Relaxed structures from a DFT study of the gas-phase reaction Hf(CH3O)3Cp + SiH(OSiH3)3 → Hf(Si(OSiH3)3)(CH3O)2Cp + CH3OH; second reactant: a molecular model of a hydride, surface modeled: silica

They can include metastable forms and fragments. Learned potentials proposed many of the starting structures.

A free molecule (7 C, 20 H, 1 Hf, 5 O and 4 Si atoms, singlet), relaxed in ωB97X-D3(BJ):
37
pbc="F F F"
Hf 0.687 0.538 -0.817
C -1.692 1.09 -3.04
H -2.67 0.692 -2.721
H -1.37 0.54 -3.942
H -1.822 2.153 -3.306
O -0.756 0.953 -2.012
C 1.375 3.118 1.144
H 2.152 2.843 1.879
H 1.746 3.968 0.545
H 0.476 3.445 1.694
O 1.07 2.034 0.319
C 2.012 -0.553 -2.643
H 1.759 -0.301 -3.673
C 1.474 -1.618 -1.889
H 0.719 -2.33 -2.222
C 2.051 -1.577 -0.589
H 1.851 -2.282 0.217
C 2.958 -0.49 -0.547
H 3.548 -0.181 0.316
C 2.921 0.161 -1.808
H 3.506 1.036 -2.097
Si 0.978 -0.093 3.306
H 1.217 -0.691 4.642
H 0.214 1.175 3.465
H 2.293 0.238 2.689
O 0.164 -1.167 2.383
Si -0.664 -0.965 0.96
O -2.138 -0.325 1.39
Si -2.897 1.065 0.983
H -3.832 1.435 2.074
H -1.913 2.166 0.792
H -3.67 0.899 -0.277
O -1.01 -2.496 0.447
Si -2.374 -3.399 0.568
H -2.797 -3.567 1.982
H -2.081 -4.735 -0.014
H -3.488 -2.78 -0.199

The reactants' complex (8 C, 24 H, 1 Hf, 6 O and 4 Si atoms, singlet), relaxed in ωB97X-D3(BJ):
43
pbc="F F F"
Hf -0.128 0.144 1.049
C 1.48 1.127 3.708
H 0.647 1.013 4.429
H 1.82 2.179 3.748
H 2.315 0.49 4.052
O 1.089 0.778 2.42
C 0.407 3.249 0.457
H -0.537 3.804 0.596
H 0.951 3.207 1.413
H 1.025 3.784 -0.284
O 0.15 1.94 0.002
C 1.041 -2.865 1.106
H 1.998 -2.896 1.655
H 1.115 -3.56 0.25
H 0.247 -3.238 1.78
O 0.768 -1.569 0.662
C -2.596 -0.312 0.789
H -2.984 -0.523 -0.207
C -2.099 -1.266 1.71
H -2.035 -2.34 1.542
C -1.667 -0.572 2.869
H -1.214 -1.019 3.754
C -1.912 0.813 2.666
H -1.673 1.613 3.367
C -2.483 0.974 1.381
H -2.763 1.918 0.913
Si 2.722 -1.161 -1.555
H 2.51 0.141 -0.874
H 3.681 -0.957 -2.67
H 3.294 -2.152 -0.615
O 1.324 -1.721 -2.224
Si -0.253 -1.435 -1.965
H -0.919 -2.454 -1.148
O -0.388 0.038 -1.206
Si -0.207 1.647 -1.865
H -0.434 1.156 -3.277
H -1.384 2.555 -1.746
H 1.112 2.3 -2.11
O -1.03 -1.432 -3.385
Si -0.791 -0.941 -4.938
H -1.776 0.108 -5.294
H -1.015 -2.122 -5.812
H 0.591 -0.445 -5.143
